Relaxed structures from a DFT study of NH3 adsorbed on Si/Ti-terminated Ti5Si3(0001)

They can include metastable forms and reference structures, such as a clean host or a free molecule. Learned potentials proposed many of the starting structures, and made any amorphous part.

A slab (H3NSi36Ti54, net moment 1.8 μB), relaxed in rev-vdW-DF2 with the first 48 atoms held:
94
Lattice="12.894 0 0 -6.447 11.1665 0 0 0 22.5" pbc="T T F"
Si 6.447 0.807 6
Si 2.525 1.458 6
Si 10.369 1.458 6
Ti 0 1.858 6
Ti 4.838 2.793 6
Ti 8.056 2.793 6
Si 0 4.529 6
Si 3.922 5.18 6
Si 8.972 5.18 6
Ti 6.447 5.58 6
Ti -1.609 6.515 6
Ti 1.609 6.515 6
Si 6.447 8.251 6
Si -2.525 8.902 6
Si 2.525 8.902 6
Ti 0 9.303 6
Ti -4.838 10.237 6
Ti 4.838 10.237 6
Ti 4.298 0 7.276
Ti 8.596 0 7.276
Ti -2.149 3.722 7.276
Ti 2.149 3.722 7.276
Ti -4.298 7.444 7.276
Ti 4.298 7.444 7.276
Ti 1.609 0.929 8.552
Ti 11.285 0.929 8.552
Ti 6.447 1.864 8.552
Si 3.922 2.264 8.552
Si 8.972 2.264 8.552
Si 0 2.915 8.552
Ti 4.838 4.651 8.552
Ti 8.056 4.651 8.552
Ti 0 5.586 8.552
Si -2.525 5.987 8.552
Si 2.525 5.987 8.552
Si 6.447 6.637 8.552
Ti -1.609 8.373 8.552
Ti 1.609 8.373 8.552
Ti 6.447 9.308 8.552
Si -3.922 9.709 8.552
Si 3.922 9.709 8.552
Si 0 10.36 8.552
Ti 4.298 0 9.829
Ti 8.596 0 9.829
Ti -2.149 3.722 9.829
Ti 2.149 3.722 9.829
Ti -4.298 7.444 9.829
Ti 4.298 7.444 9.829
Si 6.447 0.775 11.091
Si 2.554 1.469 11.086
Si 10.339 1.47 11.086
Ti 0 1.816 11.072
Ti 4.863 2.809 11.086
Ti 8.03 2.809 11.085
Si 3.888 5.199 11.097
Si 9.006 5.199 11.097
Ti 6.447 5.547 11.084
Ti -1.58 6.536 11.074
Ti 1.58 6.536 11.073
Si 6.447 8.217 11.087
Si -2.556 8.92 11.086
Si 2.555 8.92 11.086
Ti 0 9.278 11.068
Ti -4.866 10.25 11.079
Ti 4.865 10.25 11.081
Si 0 4.493 11.153
Ti 4.295 0.001 12.538
Ti 2.159 3.699 12.536
Ti 10.735 3.701 12.536
Ti 4.308 7.45 12.535
Ti 8.586 7.447 12.535
Ti 2.152 11.165 12.538
Ti -1.593 8.36 13.439
Ti 1.593 8.359 13.439
Ti 1.639 0.922 13.463
Ti 11.255 0.923 13.464
Ti 6.447 1.841 13.469
Ti 4.826 4.652 13.469
Ti 8.069 4.652 13.469
Ti 6.447 9.292 13.465
Si 0 2.835 13.633
Si -2.506 6 13.636
Si 2.508 5.999 13.633
Si 3.965 2.277 13.692
Si 8.93 2.277 13.689
Ti 0.001 5.516 13.666
Si 6.447 6.591 13.683
Si -3.948 9.718 13.672
Si 3.95 9.719 13.675
Si 0 10.319 13.666
N 0.004 5.272 15.889
H 0.823 4.735 16.189
H -0.838 4.777 16.197
H 0.029 6.181 16.359

A slab (H3NSi36Ti54, net moment 1.5 μB), relaxed in rev-vdW-DF2 with the first 48 atoms held:
94
Lattice="12.894 0 0 -6.447 11.1665 0 0 0 22.5" pbc="T T F"
Si 6.447 0.807 6
Si 2.525 1.458 6
Si 10.369 1.458 6
Ti 0 1.858 6
Ti 4.838 2.793 6
Ti 8.056 2.793 6
Si 0 4.529 6
Si 3.922 5.18 6
Si 8.972 5.18 6
Ti 6.447 5.58 6
Ti -1.609 6.515 6
Ti 1.609 6.515 6
Si 6.447 8.251 6
Si -2.525 8.902 6
Si 2.525 8.902 6
Ti 0 9.303 6
Ti -4.838 10.237 6
Ti 4.838 10.237 6
Ti 4.298 0 7.276
Ti 8.596 0 7.276
Ti -2.149 3.722 7.276
Ti 2.149 3.722 7.276
Ti -4.298 7.444 7.276
Ti 4.298 7.444 7.276
Ti 1.609 0.929 8.552
Ti 11.285 0.929 8.552
Ti 6.447 1.864 8.552
Si 3.922 2.264 8.552
Si 8.972 2.264 8.552
Si 0 2.915 8.552
Ti 4.838 4.651 8.552
Ti 8.056 4.651 8.552
Ti 0 5.586 8.552
Si -2.525 5.987 8.552
Si 2.525 5.987 8.552
Si 6.447 6.637 8.552
Ti -1.609 8.373 8.552
Ti 1.609 8.373 8.552
Ti 6.447 9.308 8.552
Si -3.922 9.709 8.552
Si 3.922 9.709 8.552
Si 0 10.36 8.552
Ti 4.298 0 9.829
Ti 8.596 0 9.829
Ti -2.149 3.722 9.829
Ti 2.149 3.722 9.829
Ti -4.298 7.444 9.829
Ti 4.298 7.444 9.829
Si 6.451 0.776 11.086
Si 10.338 1.476 11.086
Ti -0.003 1.823 11.074
Ti 4.874 2.814 11.072
Ti 8.031 2.811 11.079
Si 0.001 4.49 11.097
Si 3.896 5.199 11.086
Si 9.001 5.197 11.087
Ti 6.449 5.55 11.081
Ti -1.58 6.532 11.083
Ti 1.583 6.53 11.085
Si 6.447 8.216 11.086
Si -2.559 8.922 11.098
Si 2.553 8.918 11.092
Ti -0.001 9.273 11.085
Ti 4.859 10.25 11.068
Ti -4.87 10.253 11.073
Si 2.556 1.476 11.153
Ti 4.322 0.003 12.536
Ti 8.595 0.002 12.538
Ti 2.162 3.74 12.536
Ti 10.737 3.729 12.535
Ti 4.301 7.443 12.538
Ti 8.596 7.433 12.536
Ti 11.305 0.922 13.44
Ti 6.452 9.329 13.44
Ti 6.468 1.842 13.463
Ti 4.828 4.68 13.464
Ti 8.07 4.659 13.465
Ti 0.005 5.577 13.468
Ti -1.615 8.382 13.469
Ti 1.628 8.384 13.469
Si 3.992 2.304 13.633
Si -0.002 2.893 13.636
Si -3.941 9.717 13.633
Ti 1.67 0.963 13.666
Si 8.951 2.282 13.673
Si -2.486 6.009 13.682
Si 2.494 6.016 13.689
Si 6.452 6.609 13.675
Si 3.958 9.729 13.666
Si 0.01 10.317 13.691
N 1.877 1.087 15.889
H 2.746 0.637 16.196
H 1.894 2.065 16.193
H 1.094 0.621 16.354
